Relaxed structures from a DFT study of interstitial H in amorphous In-Ga-Zn oxide (In:Ga:Zn = 1:1:4)

They can include metastable forms and reference structures, such as a clean host or a free molecule. Learned potentials proposed many of the starting structures, and made any amorphous part.

A periodic cell (Ga12HIn12O84Zn48, charge +1), relaxed in HSE06:
157
Lattice="12.5053 0 0 0 12.5053 0 0 0 12.5053" pbc="T T T"
O 0.459 7.816 0.002
O 1.175 1.865 0.267
Zn 11.122 7.342 0.395
O 9.928 5.712 0.549
Zn 3.588 8.446 0.538
Ga 3.673 5.167 0.623
In 7.81 5.496 0.568
O 5.245 11.035 0.585
O 5.494 8.044 0.71
O 10.553 12.168 0.72
Zn 1.126 9.42 0.84
Zn 6.63 9.699 0.775
O 1.769 5.26 1.048
O 6.045 2.732 1.126
Ga 7.508 1.639 1.229
In 10.873 1.779 1.246
O 0.552 11.181 1.152
Zn 1.189 3.449 1.422
Zn 1.426 0.399 1.593
O 9.001 2.579 1.718
O 2.355 8.364 2.037
O 3.249 0.699 2.09
O 11.789 3.541 2.149
Zn 1.133 6.757 2.183
In 5.033 12.238 2.186
Zn 10.695 5.117 2.287
O 11.66 6.843 2.317
O 4.308 5.224 2.387
O 7.101 5.88 2.429
Zn 5.502 6.998 2.409
Zn 5.922 4.072 2.518
O 7.126 9.475 2.574
O 6.992 0.531 2.665
O 12.273 0.855 2.692
In 11.479 11.391 2.697
O 1.858 3.221 3.37
O 12.02 9.426 3.366
Zn 8.826 3.233 3.642
O 9.591 11.19 3.572
Ga 11.074 7.877 3.716
Zn 2.952 1.635 3.785
Ga 8.457 9.768 3.765
Zn 2.977 4.798 3.879
O 9.579 5.018 3.893
Zn 2.953 8.17 3.879
Zn 8.686 0.313 4.033
In 12.333 2.753 3.99
O 6.925 3.326 3.983
Zn 8.136 6.337 4.03
O 4.894 7.892 4.029
O 9.25 8.09 3.991
O 5.037 11.362 4.023
O 1.801 6.448 4.136
Zn 5.819 9.614 4.098
O 9.962 1.77 4.194
Zn 6.254 1.486 4.295
O 4.549 2.19 4.699
Zn 0.709 9.714 4.884
O 2.64 9.633 5.147
O 2.459 0.308 5.205
O 11.425 6.999 5.291
O 7.402 10.018 5.276
Zn 3.63 11.299 5.281
O 12.281 11.366 5.318
Zn 5.794 4.013 5.438
O 12.231 4.446 5.435
O 4.096 5.098 5.507
O 6.838 5.846 5.49
O 7.447 0.649 5.631
Ga 0.606 6.252 5.573
H 9.625 8.653 5.649
Zn 10.392 5.193 5.677
Zn 5.072 6.837 5.687
O 12.336 1.774 5.787
Ga 0.827 0.234 5.999
Zn 10.378 1.703 6.088
O 0.839 8.214 6.282
Zn 4.068 1.893 6.518
O 9.877 9.133 6.475
Zn 10.838 11.108 6.574
In 6.744 11.481 6.638
O 9.295 3.174 6.805
O 4.847 10.606 6.93
O 2.345 2.887 6.995
Zn 0.402 3.344 7.029
O 5.908 2.896 7.066
Zn 3.018 4.68 7.064
Ga 7.614 6.018 7.148
O 9.437 6.139 7.095
O 9.915 0.145 7.19
Zn 11.678 8.421 7.168
In 2.556 8.853 7.192
O 1.258 5.651 7.264
O 4.291 7.721 7.293
O 7.088 7.77 7.427
In 7.735 1.885 7.458
Ga 8.509 8.838 7.693
O 0.934 0.214 7.807
O 3.983 0.829 8.137
O 7.45 10.216 8.201
O 11.586 10.216 8.165
Zn 2.17 1.528 8.429
In 5.627 9.032 8.407
O 6.838 0.262 8.528
Zn 3.911 11.47 8.456
Zn 10.082 3.557 8.564
O 6.999 5.13 8.589
O 2.373 10.333 8.641
O 11.914 2.966 8.665
Zn 5.554 3.873 8.715
Zn 10.176 6.539 8.843
O 3.862 4.838 8.869
Ga 0.866 6.406 8.916
O 11.845 7.451 8.893
Zn 0.581 11.308 8.994
Zn 3.915 6.731 9.084
In 10.308 0.376 9.195
O 2.183 7.689 9.176
O 9.002 1.997 9.301
O 9.217 8.318 9.355
Zn 5.252 0.973 9.629
Zn 7.381 11.27 9.85
O 9.87 5.009 9.866
O 5.242 10.715 9.875
O 5.269 7.715 10
In 10.99 9.456 10.037
O 2.037 2.348 10.136
O 6.01 2.661 10.194
Zn 7.925 5.29 10.184
O 9.501 11.272 10.22
O 12.026 0.327 10.348
Zn 2.713 4.154 10.278
O 1.078 5.266 10.335
Zn 1.969 9.269 10.332
In 0.053 2.359 10.588
O 0.265 10.255 10.727
Zn 7.877 2.183 10.843
O 4.053 0.376 11.135
Ga 8.511 8.489 11.158
O 7.573 6.94 11.454
Ga 4.344 11.11 11.492
Ga 5.52 7.005 11.643
O 8.085 3.997 11.659
Zn 10.115 4.31 11.677
O 7.677 10.05 11.666
Zn 1.476 6.367 11.85
O 10.201 8.649 11.833
Zn 2.909 1.711 11.874
O 11.047 2.711 11.889
Zn 5.542 3.39 11.899
O 2.99 9.862 11.85
O 3.562 3.655 12.033
O 3.489 6.69 12.009
Zn 12.109 11.709 11.972
O 7.823 0.745 12.148
Zn 9.007 11.688 12.111
O 5.694 5.327 12.416

A periodic cell (Ga12HIn12O84Zn48, charge +1), relaxed in r2SCAN:
157
Lattice="12.5053 0 0 0 12.5053 0 0 0 12.5053" pbc="T T T"
O 1.238 1.835 0.216
O 0.523 7.759 0.166
Zn 11.153 7.316 0.402
Ga 3.697 5.14 0.588
In 7.833 5.467 0.611
O 9.96 5.691 0.587
Zn 3.511 8.469 0.556
O 5.34 11.058 0.622
O 10.507 12.133 0.737
O 5.436 8.025 0.798
Zn 6.631 9.623 0.875
O 1.787 5.178 0.963
O 5.998 2.722 1.125
Ga 7.474 1.642 1.211
In 10.831 1.746 1.193
O 0.528 11.128 1.191
Zn 0.909 9.286 1.328
Zn 1.215 3.393 1.401
Zn 1.444 0.33 1.514
O 8.971 2.614 1.678
O 3.248 0.647 2.069
O 11.801 3.507 2.104
Zn 1.196 6.619 2.141
O 2.398 8.272 2.139
In 5.045 12.205 2.249
Zn 10.729 5.084 2.314
O 4.301 5.195 2.385
O 11.737 6.762 2.365
Zn 5.917 4.067 2.508
O 7.099 5.852 2.47
Zn 5.483 6.963 2.467
O 12.3 0.863 2.627
O 6.996 0.543 2.68
O 7.098 9.421 2.685
In 11.451 11.435 2.747
O 12.141 9.414 3.252
O 1.862 3.18 3.372
Zn 8.827 3.204 3.575
O 9.551 11.152 3.565
Ga 11.159 7.882 3.693
Zn 2.897 1.547 3.774
O 9.327 7.984 3.774
Ga 8.53 9.657 3.776
In 12.325 2.642 3.922
Zn 3.118 4.65 3.918
O 9.646 4.952 3.949
Zn 8.628 0.27 4.015
O 6.94 3.339 3.973
Zn 8.226 6.309 3.994
Zn 2.959 8.008 3.974
O 9.956 1.724 4.133
O 1.86 6.259 4.104
O 4.909 7.84 4.12
Zn 5.78 9.564 4.117
O 5.075 11.346 4.143
Zn 6.2 1.545 4.258
O 4.477 2.187 4.668
Zn 0.658 9.868 4.901
O 2.33 0.128 5.026
O 2.546 9.478 5.191
O 12.109 11.454 5.198
O 11.814 7.153 5.267
O 7.43 9.977 5.314
Zn 3.55 11.198 5.289
Ga 0.618 5.858 5.403
Zn 5.958 4.115 5.474
O 12.151 4.302 5.482
O 4.215 5.119 5.541
O 6.985 5.856 5.496
O 7.382 0.67 5.564
O 12.34 1.733 5.769
Zn 10.216 4.783 5.823
Zn 5.178 6.886 5.828
Ga 0.783 0.166 5.973
Zn 10.393 1.635 6.016
H 0.538 8.096 6.26
O 9.94 9.304 6.354
Zn 4.188 2.034 6.536
Zn 10.719 11.071 6.557
In 6.481 11.618 6.584
O 0.508 8.937 6.742
O 9.434 3.225 6.795
Ga 8.233 9.166 6.849
Zn 11.025 7.862 6.931
O 4.667 10.627 6.936
O 6.021 2.94 7.045
O 2.379 2.978 6.955
O 9.724 0.218 7.105
Zn 0.421 3.157 7.06
Zn 3.045 4.789 7.065
O 1.367 5.948 7.127
Ga 7.768 6.136 7.149
O 9.621 6.238 7.061
O 7.055 7.831 7.244
In 2.564 8.993 7.34
In 7.858 1.83 7.428
O 4.28 7.775 7.384
O 1.024 0.215 7.761
O 7.369 10.289 8.015
O 4.039 0.892 8.086
Zn 2.224 1.555 8.375
O 11.342 10.851 8.396
O 6.771 0.324 8.455
In 5.715 9.004 8.502
O 7.106 5.22 8.554
Zn 3.933 11.545 8.561
O 11.982 2.906 8.698
Zn 10.168 3.506 8.651
Zn 5.636 3.966 8.67
Ga 0.811 6.528 8.842
O 11.732 7.482 8.77
O 2.39 10.457 8.824
O 3.911 4.886 8.854
In 10.362 0.204 9.128
Zn 9.997 6.647 9.069
Zn 0.601 11.414 9.107
Zn 3.856 6.78 9.177
O 2.144 7.779 9.218
O 9.07 1.95 9.271
O 9.098 8.338 9.415
Zn 5.292 1.07 9.606
Zn 7.415 11.34 9.691
O 9.89 4.982 9.88
In 10.902 9.437 9.88
O 5.385 10.734 9.875
O 5.312 7.671 10.043
O 2.093 2.348 10.091
O 6.091 2.737 10.144
Zn 2.716 4.175 10.226
O 1.102 5.341 10.226
Zn 7.908 5.285 10.226
O 9.28 11.342 10.259
O 12.057 0.268 10.424
Zn 1.923 9.326 10.473
In 0.114 2.269 10.642
O 0.179 10.154 10.734
Zn 7.958 2.161 10.818
O 4.138 0.379 11.082
Ga 8.554 8.473 11.22
O 7.579 6.913 11.53
Ga 4.478 11.116 11.504
O 8.098 3.979 11.668
Zn 10.141 4.313 11.702
Ga 5.539 7.015 11.715
Zn 2.987 1.707 11.832
Zn 1.484 6.383 11.792
O 10.288 8.616 11.828
O 3.141 9.878 11.824
O 11.042 2.697 11.858
Zn 5.592 3.392 11.866
O 7.732 9.969 11.877
O 3.6 3.645 11.96
O 3.487 6.694 11.999
Zn 12.046 11.543 12.004
O 7.807 0.766 12.146
Zn 8.904 11.624 12.17
O 5.688 5.31 12.458

A periodic cell (Ga12HIn12O84Zn48, charge +1), relaxed in HSE06:
157
Lattice="12.5053 0 0 0 12.5053 0 0 0 12.5053" pbc="T T T"
O 1.243 1.822 0.227
O 0.521 7.743 0.187
Zn 11.15 7.307 0.415
Zn 3.508 8.471 0.545
Ga 3.698 5.142 0.581
In 7.834 5.489 0.601
O 9.954 5.686 0.6
O 5.345 11.063 0.612
O 10.509 12.146 0.732
O 5.429 8.025 0.793
Zn 6.622 9.619 0.887
O 1.794 5.171 0.965
O 6.011 2.729 1.119
Ga 7.472 1.641 1.214
In 10.839 1.749 1.196
O 0.514 11.128 1.183
Zn 0.901 9.287 1.332
Zn 1.211 3.386 1.403
Zn 1.441 0.325 1.522
O 8.981 2.581 1.685
O 3.246 0.624 2.091
O 11.801 3.498 2.129
Zn 1.197 6.623 2.131
O 2.396 8.283 2.132
In 5.036 12.196 2.234
Zn 10.733 5.082 2.326
O 4.306 5.192 2.372
O 11.735 6.764 2.379
Zn 5.928 4.071 2.496
O 7.107 5.852 2.455
Zn 5.484 6.957 2.459
O 12.281 0.854 2.632
O 6.971 0.545 2.674
O 7.111 9.384 2.689
In 11.431 11.433 2.709
O 12.127 9.432 3.254
O 1.864 3.166 3.377
O 9.545 11.142 3.531
Zn 8.826 3.191 3.575
Ga 11.164 7.892 3.695
Zn 2.909 1.536 3.79
O 9.338 7.983 3.79
Ga 8.535 9.648 3.772
In 12.342 2.633 3.923
Zn 3.116 4.657 3.905
Zn 8.62 0.255 4.007
O 6.935 3.343 3.972
O 9.638 4.94 3.953
Zn 8.226 6.299 3.99
Zn 2.957 8.018 3.964
O 9.934 1.706 4.148
O 1.859 6.258 4.101
O 4.904 7.834 4.113
Zn 5.792 9.556 4.109
O 5.048 11.313 4.094
Zn 6.21 1.547 4.264
O 4.485 2.164 4.688
Zn 0.648 9.882 4.91
O 2.322 0.128 5.049
O 2.537 9.475 5.192
O 12.111 11.46 5.236
O 11.835 7.173 5.264
O 7.438 9.984 5.308
Zn 3.547 11.194 5.265
Ga 0.619 5.864 5.398
Zn 5.966 4.114 5.481
O 12.155 4.311 5.474
O 4.216 5.111 5.538
O 6.988 5.862 5.508
O 7.378 0.655 5.572
O 12.337 1.744 5.763
Zn 10.213 4.76 5.822
Zn 5.169 6.877 5.816
Ga 0.778 0.179 5.989
Zn 10.392 1.622 6.018
H 0.512 8.104 6.255
O 9.934 9.301 6.369
Zn 4.19 2.042 6.553
Zn 10.726 11.061 6.581
In 6.488 11.618 6.593
O 0.515 8.937 6.745
O 9.427 3.21 6.804
Ga 8.226 9.174 6.84
Zn 11.008 7.845 6.919
O 4.68 10.649 6.91
O 2.378 2.981 6.971
O 9.729 0.212 7.121
O 6.037 2.942 7.053
Zn 0.418 3.168 7.055
Zn 3.045 4.788 7.066
O 1.368 5.947 7.119
O 9.623 6.226 7.061
Ga 7.771 6.143 7.154
O 7.07 7.836 7.254
In 2.56 8.989 7.325
In 7.859 1.823 7.429
O 4.288 7.8 7.378
O 0.995 0.245 7.776
O 7.355 10.283 8.009
O 4.032 0.894 8.1
O 6.764 0.329 8.441
Zn 2.226 1.56 8.385
O 11.317 10.832 8.427
In 5.722 8.996 8.502
Zn 3.944 11.537 8.539
O 7.11 5.239 8.562
O 11.993 2.956 8.707
Zn 10.162 3.489 8.661
Zn 5.65 3.978 8.673
Ga 0.828 6.537 8.829
O 11.743 7.475 8.761
O 2.385 10.465 8.781
O 3.916 4.894 8.851
In 10.328 0.175 9.139
Zn 10.016 6.63 9.064
Zn 0.582 11.417 9.091
Zn 3.864 6.79 9.167
O 2.153 7.791 9.197
O 9.064 1.936 9.273
O 9.128 8.326 9.435
Zn 5.286 1.083 9.607
Zn 7.398 11.35 9.675
O 9.877 4.977 9.886
In 10.942 9.388 9.879
O 5.381 10.728 9.866
O 5.317 7.676 10.041
O 2.068 2.356 10.101
O 6.092 2.744 10.146
Zn 2.711 4.178 10.218
Zn 7.91 5.296 10.237
O 1.118 5.368 10.217
O 9.238 11.353 10.267
O 12.021 0.277 10.417
Zn 1.946 9.357 10.44
In 0.094 2.261 10.623
O 0.19 10.156 10.723
Zn 7.952 2.165 10.82
O 4.137 0.38 11.084
Ga 8.579 8.48 11.23
O 7.588 6.927 11.534
Ga 4.482 11.122 11.498
O 8.095 3.987 11.682
Zn 10.132 4.31 11.708
Ga 5.542 7.024 11.713
Zn 2.977 1.716 11.822
Zn 1.489 6.38 11.8
O 10.315 8.612 11.824
O 3.153 9.882 11.809
O 11.085 2.724 11.888
Zn 5.596 3.406 11.869
O 7.763 9.95 11.922
O 3.608 3.653 11.952
O 3.49 6.694 11.999
Zn 12.043 11.545 11.991
O 7.798 0.773 12.151
Zn 8.89 11.631 12.176
O 5.697 5.325 12.45

A periodic cell (Ga12HIn12O84Zn48, charge +1), relaxed in r2SCAN:
157
Lattice="12.5053 0 0 0 12.5053 0 0 0 12.5053" pbc="T T T"
O 0.529 7.753 0.084
O 1.213 1.872 0.274
Zn 11.142 7.349 0.414
Zn 3.637 8.441 0.521
Ga 3.692 5.152 0.615
In 7.829 5.452 0.6
O 9.95 5.688 0.572
Zn 1.193 9.441 0.735
O 5.214 10.964 0.665
O 10.501 12.101 0.729
O 5.517 7.996 0.764
Zn 6.648 9.643 0.863
O 1.787 5.25 1.035
O 5.998 2.706 1.135
O 0.551 11.155 1.141
Ga 7.467 1.613 1.214
In 10.849 1.72 1.161
Zn 1.188 3.457 1.436
Zn 1.449 0.359 1.546
O 8.983 2.546 1.676
O 2.411 8.415 2.021
O 11.771 3.476 2.101
Zn 1.172 6.827 2.092
O 3.242 0.639 2.156
Zn 10.728 5.077 2.299
O 11.713 6.783 2.311
In 5.046 12.19 2.271
O 4.291 5.208 2.406
Zn 5.898 4.048 2.528
O 7.075 5.832 2.452
Zn 5.478 6.951 2.454
O 12.273 0.791 2.634
O 7.004 0.514 2.68
O 7.124 9.567 2.678
In 11.479 11.326 2.694
O 1.812 3.237 3.41
O 12.025 9.376 3.413
Zn 8.828 3.185 3.552
O 9.6 11.163 3.602
Ga 11.088 7.81 3.707
Zn 2.918 1.655 3.8
O 9.257 7.963 3.765
Zn 3.025 8.273 3.835
Ga 8.558 9.677 3.794
In 12.257 2.543 3.912
Zn 2.986 4.791 3.907
O 9.585 4.955 3.904
Zn 8.682 0.279 4.046
O 6.949 3.318 3.973
Zn 8.159 6.295 4.002
O 1.923 6.546 4.14
O 4.939 7.9 4.075
Zn 5.841 9.607 4.147
O 9.985 1.749 4.182
O 5.13 11.391 4.194
Zn 6.232 1.508 4.269
O 4.536 2.234 4.681
H 12.01 5.071 4.994
Zn 0.646 9.771 4.953
O 2.456 0.318 5.208
O 11.621 6.807 5.188
O 2.599 9.639 5.164
Zn 3.595 11.31 5.32
O 12.243 11.421 5.324
Zn 5.856 4.046 5.445
O 11.921 4.184 5.386
O 7.493 9.962 5.361
O 4.143 5.13 5.512
O 6.899 5.822 5.493
O 7.414 0.657 5.588
Ga 0.92 6.728 5.657
O 12.366 1.746 5.82
Zn 10.011 4.773 5.823
Zn 5.121 6.871 5.756
Ga 0.844 0.203 6.056
Zn 10.419 1.643 6.08
O 10.006 9.257 6.38
Zn 4.133 1.925 6.514
O 0.708 8.412 6.459
Zn 10.763 11.049 6.556
In 6.554 11.588 6.62
O 9.374 3.192 6.827
Zn 11.194 7.86 6.864
Ga 8.302 9.121 6.913
O 2.386 2.93 6.968
Zn 0.452 3.299 7.016
O 4.729 10.599 6.97
O 9.754 0.172 7.104
O 5.986 2.908 7.053
Zn 3.061 4.719 7.059
O 9.513 6.223 7.057
O 1.256 5.691 7.175
Ga 7.666 6.118 7.154
O 7.043 7.84 7.239
O 4.266 7.744 7.335
In 2.572 8.981 7.261
In 7.818 1.826 7.458
O 1.03 0.234 7.852
O 4.036 0.862 8.126
O 7.41 10.259 8.065
Zn 2.233 1.578 8.419
O 11.385 10.789 8.404
O 6.785 0.288 8.505
In 5.696 9.009 8.465
O 7.016 5.229 8.582
Zn 3.918 11.515 8.555
O 12.001 2.99 8.659
Zn 10.16 3.494 8.654
Zn 5.607 3.907 8.681
O 11.747 7.462 8.751
O 2.371 10.402 8.766
O 3.894 4.855 8.86
Ga 0.794 6.453 8.858
Zn 9.982 6.639 8.979
In 10.354 0.164 9.12
Zn 3.877 6.752 9.122
Zn 0.606 11.408 9.139
O 2.14 7.71 9.165
O 9.079 1.924 9.282
O 9.112 8.333 9.396
Zn 5.281 1.017 9.649
Zn 7.408 11.282 9.757
O 9.882 4.993 9.862
In 10.917 9.409 9.898
O 5.312 10.716 9.91
O 5.277 7.693 10.025
O 2.083 2.351 10.137
O 6.074 2.697 10.167
Zn 7.915 5.248 10.204
Zn 2.726 4.17 10.255
O 1.079 5.288 10.258
O 9.316 11.302 10.272
O 12.046 0.291 10.413
Zn 1.924 9.25 10.369
In 0.086 2.312 10.591
Zn 7.956 2.137 10.825
O 0.206 10.143 10.77
O 4.097 0.374 11.143
Ga 8.538 8.465 11.187
O 7.583 6.894 11.495
Ga 4.393 11.101 11.529
O 8.104 3.957 11.661
Zn 10.143 4.324 11.686
Ga 5.573 6.979 11.667
O 11.025 2.692 11.832
Zn 1.5 6.34 11.797
O 10.257 8.633 11.839
O 7.682 9.973 11.806
Zn 2.946 1.715 11.876
Zn 5.574 3.371 11.881
O 2.998 9.863 11.854
O 3.582 3.65 12.003
O 3.506 6.684 11.992
Zn 12.024 11.598 11.98
O 7.773 0.727 12.142
Zn 8.906 11.611 12.165
O 5.693 5.29 12.446

A periodic cell (Ga12HIn12O84Zn48, charge +1), relaxed in HSE06:
157
Lattice="12.5053 0 0 0 12.5053 0 0 0 12.5053" pbc="T T T"
O 0.528 7.747 0.087
O 1.231 1.853 0.308
Zn 11.142 7.346 0.42
Zn 3.631 8.437 0.505
Ga 3.692 5.153 0.604
In 7.831 5.473 0.588
O 9.944 5.688 0.582
Zn 1.198 9.443 0.72
O 5.214 10.975 0.662
O 10.499 12.112 0.715
O 5.507 7.995 0.756
Zn 6.633 9.639 0.876
O 1.792 5.241 1.032
O 6.013 2.716 1.127
O 0.534 11.15 1.126
Ga 7.462 1.607 1.216
In 10.859 1.723 1.158
Zn 1.187 3.447 1.451
Zn 1.443 0.347 1.566
O 8.993 2.502 1.686
O 2.411 8.422 2.008
O 11.768 3.468 2.122
Zn 1.174 6.83 2.077
O 3.231 0.586 2.211
Zn 10.735 5.081 2.307
O 11.712 6.792 2.316
In 5.037 12.171 2.276
O 4.293 5.202 2.39
O 7.084 5.833 2.435
Zn 5.48 6.941 2.442
Zn 5.909 4.051 2.514
O 12.244 0.775 2.638
In 11.448 11.317 2.631
O 6.974 0.516 2.675
O 7.133 9.539 2.683
O 1.806 3.218 3.425
O 12.004 9.402 3.417
Zn 8.828 3.176 3.547
O 9.591 11.159 3.566
Ga 11.094 7.821 3.706
Zn 2.922 1.642 3.827
O 9.267 7.965 3.773
Zn 3.027 8.272 3.822
Ga 8.564 9.671 3.788
In 12.25 2.528 3.914
Zn 2.986 4.788 3.895
O 9.581 4.946 3.904
Zn 8.686 0.273 4.046
O 6.946 3.322 3.969
Zn 8.162 6.288 3.995
O 1.927 6.545 4.131
O 4.937 7.892 4.064
Zn 5.854 9.593 4.149
O 9.977 1.745 4.202
O 5.122 11.364 4.176
Zn 6.241 1.512 4.274
O 4.543 2.223 4.695
Zn 0.645 9.786 4.949
H 11.999 5.071 5.009
O 11.633 6.81 5.177
O 2.599 9.632 5.158
O 2.469 0.323 5.267
Zn 3.594 11.301 5.306
O 11.915 4.181 5.388
O 7.506 9.964 5.358
O 12.271 11.416 5.401
Zn 5.86 4.039 5.451
O 4.141 5.12 5.508
O 6.901 5.826 5.5
O 7.412 0.642 5.594
Ga 0.926 6.73 5.641
Zn 5.113 6.858 5.74
O 12.368 1.746 5.813
Zn 10.004 4.752 5.822
Ga 0.852 0.215 6.096
Zn 10.422 1.637 6.093
O 0.721 8.406 6.445
O 10.008 9.255 6.396
Zn 4.122 1.926 6.524
Zn 10.772 11.042 6.585
In 6.563 11.581 6.621
O 9.357 3.178 6.832
Zn 11.206 7.859 6.849
Ga 8.303 9.124 6.905
O 2.383 2.937 6.991
Zn 0.448 3.294 7.011
O 4.75 10.6 6.963
O 9.759 0.168 7.118
O 5.995 2.907 7.061
Zn 3.059 4.722 7.061
O 9.512 6.208 7.054
O 1.269 5.711 7.163
Ga 7.669 6.121 7.156
O 7.061 7.842 7.249
In 2.575 8.974 7.244
O 4.274 7.76 7.326
In 7.811 1.819 7.455
O 0.997 0.281 7.89
O 4.031 0.859 8.139
O 7.404 10.251 8.056
Zn 2.247 1.586 8.442
O 11.358 10.777 8.441
O 6.777 0.287 8.485
In 5.703 9.003 8.453
Zn 3.932 11.504 8.541
O 7.023 5.242 8.588
O 11.988 3.031 8.656
Zn 10.137 3.488 8.657
Zn 5.619 3.92 8.683
O 11.759 7.462 8.74
O 2.361 10.413 8.716
Ga 0.814 6.47 8.842
O 3.898 4.864 8.857
Zn 10.001 6.631 8.963
In 10.314 0.14 9.13
Zn 3.885 6.763 9.115
O 2.152 7.728 9.145
Zn 0.585 11.412 9.126
O 9.067 1.914 9.282
O 9.139 8.324 9.419
Zn 5.278 1.028 9.65
Zn 7.387 11.29 9.738
O 9.872 4.997 9.864
In 10.948 9.369 9.903
O 5.31 10.714 9.909
O 5.286 7.702 10.02
O 2.047 2.368 10.153
O 6.073 2.703 10.168
Zn 2.72 4.177 10.249
O 1.095 5.319 10.243
Zn 7.917 5.266 10.214
Zn 1.947 9.284 10.336
O 9.269 11.312 10.275
O 11.998 0.303 10.409
In 0.052 2.307 10.55
Zn 7.947 2.144 10.828
O 0.216 10.145 10.759
O 4.088 0.375 11.142
Ga 8.559 8.476 11.198
O 7.591 6.91 11.501
Ga 4.398 11.112 11.528
O 8.106 3.967 11.672
Zn 10.138 4.328 11.687
Ga 5.58 6.99 11.662
Zn 1.504 6.339 11.802
O 10.278 8.64 11.841
O 3.008 9.869 11.839
O 7.703 9.957 11.849
Zn 2.929 1.726 11.867
O 11.073 2.724 11.859
Zn 5.578 3.386 11.882
O 3.59 3.658 11.992
O 3.509 6.681 11.986
Zn 12.02 11.602 11.963
O 7.761 0.733 12.144
Zn 8.886 11.616 12.166
O 5.703 5.306 12.434

A periodic cell (Ga12HIn12O84Zn48, charge -1), relaxed in r2SCAN:
157
Lattice="12.5053 0 0 0 12.5053 0 0 0 12.5053" pbc="T T T"
O 1.202 1.862 0.231
O 0.462 7.68 0.177
Zn 11.107 7.216 0.435
Ga 3.673 5.194 0.571
In 7.794 5.508 0.559
O 9.928 5.636 0.591
Zn 3.529 8.521 0.552
O 5.378 11.088 0.559
O 5.457 8.088 0.726
Zn 6.674 9.678 0.842
O 10.513 12.176 0.755
O 1.778 5.209 0.938
O 6.004 2.825 1.126
Ga 7.443 1.706 1.231
Zn 0.848 9.298 1.24
O 0.539 11.164 1.187
In 10.797 1.784 1.251
Zn 1.195 3.447 1.382
Zn 1.415 0.37 1.551
O 8.94 2.662 1.718
O 3.24 0.763 1.979
O 11.787 3.525 2.094
Zn 1.14 6.663 2.067
O 2.353 8.343 2.06
In 4.995 12.239 2.164
Zn 10.661 5.063 2.362
O 4.303 5.27 2.353
O 7.116 5.924 2.449
O 11.655 6.759 2.414
Zn 5.531 7.077 2.428
Zn 5.916 4.162 2.518
O 7.119 9.285 2.638
O 6.942 0.58 2.675
O 12.299 0.889 2.681
In 11.428 11.462 2.727
O 12.077 9.454 3.137
O 1.886 3.189 3.321
O 9.521 11.18 3.538
Zn 8.787 3.227 3.637
Ga 11.151 7.927 3.713
Zn 2.897 1.547 3.762
Zn 3.028 4.745 3.825
Ga 8.452 9.718 3.799
Zn 2.904 8.083 3.892
Zn 8.613 0.302 3.995
In 12.374 2.738 3.952
O 6.884 3.371 3.988
O 9.546 4.998 3.957
O 1.822 6.351 4.001
O 4.896 11.292 3.966
O 9.947 1.742 4.124
Zn 8.161 6.365 4.072
O 4.849 7.897 4.057
O 9.343 8.083 4.069
Zn 5.781 9.608 4.122
Zn 6.176 1.548 4.287
O 4.448 2.151 4.717
Zn 0.561 9.715 4.891
O 2.299 0.135 5.003
O 12.149 4.526 5.164
O 2.442 9.473 5.163
O 7.366 10.08 5.249
O 12.085 11.379 5.237
O 12.029 7.606 5.324
Zn 3.51 11.143 5.282
Zn 5.829 4.138 5.439
Ga 0.618 6.077 5.405
O 4.101 5.104 5.47
O 6.772 5.961 5.474
O 7.441 0.751 5.568
O 12.333 1.808 5.813
Zn 10.284 4.816 5.82
Zn 4.953 6.907 5.754
H 9.7 8.642 5.762
Ga 0.745 0.176 5.945
Zn 10.362 1.618 6.014
Zn 4.096 2.005 6.567
O 9.927 9.161 6.569
In 6.707 11.578 6.587
Zn 10.732 11.094 6.65
O 9.464 3.23 6.759
O 9.395 6.26 6.827
O 4.805 10.698 6.849
O 2.224 2.975 7.034
O 5.912 2.992 7.029
Zn 2.991 4.741 7.029
O 1.613 6.19 6.996
Ga 7.592 6.141 7.117
O 9.833 0.178 7.177
Zn 0.244 3.268 7.212
Zn 12.046 8.685 7.175
O 4.18 7.817 7.335
In 2.192 8.653 7.289
In 7.779 1.998 7.428
O 7.085 7.865 7.472
O 1.026 0.055 7.729
Ga 8.539 8.915 7.793
O 11.91 4.917 7.892
O 3.926 0.872 8.1
O 7.438 10.316 8.133
O 11.523 10.339 8.297
O 6.748 0.402 8.376
Zn 2.079 1.503 8.386
Zn 10.414 6.287 8.441
In 5.568 9.124 8.381
Zn 3.806 11.494 8.369
O 7.088 5.15 8.54
Zn 10.278 3.597 8.649
Zn 5.585 3.965 8.71
Ga 0.687 6.117 8.737
O 11.75 2.294 8.796
O 3.866 4.869 8.835
O 11.861 7.508 8.786
O 2.428 10.262 8.764
Zn 3.826 6.781 9.129
Zn 0.616 11.274 9.103
In 10.433 0.545 9.178
O 8.949 2.145 9.231
O 2.027 7.499 9.383
O 9.215 8.403 9.429
Zn 5.216 1.017 9.577
Zn 7.415 11.508 9.683
O 5.364 10.838 9.814
O 9.899 5.127 9.878
O 5.248 7.758 9.98
In 11.175 9.121 10.03
O 2.078 2.284 10.114
O 5.994 2.701 10.145
Zn 7.991 5.447 10.15
Zn 2.717 4.113 10.224
O 9.277 11.655 10.194
O 1.039 5.128 10.3
O 12.144 0.131 10.443
Zn 2.046 9.188 10.415
In 0.133 2.174 10.762
Zn 7.879 2.221 10.801
O 0.31 10.072 10.818
O 4.146 0.42 11.149
Ga 8.565 8.543 11.208
Ga 4.478 11.14 11.449
O 7.57 6.999 11.476
O 8.061 4.054 11.598
Zn 10.11 4.296 11.636
Zn 1.494 6.43 11.644
Ga 5.502 7.078 11.639
O 3.164 9.896 11.789
O 7.801 10.067 11.846
Zn 3.002 1.725 11.905
O 10.962 2.638 11.85
Zn 5.582 3.445 11.851
O 10.276 8.577 11.886
O 3.593 3.663 11.981
O 3.471 6.744 11.994
Zn 12.087 11.524 12.014
Zn 8.948 11.753 12.109
O 7.782 0.849 12.163
O 5.675 5.377 12.395
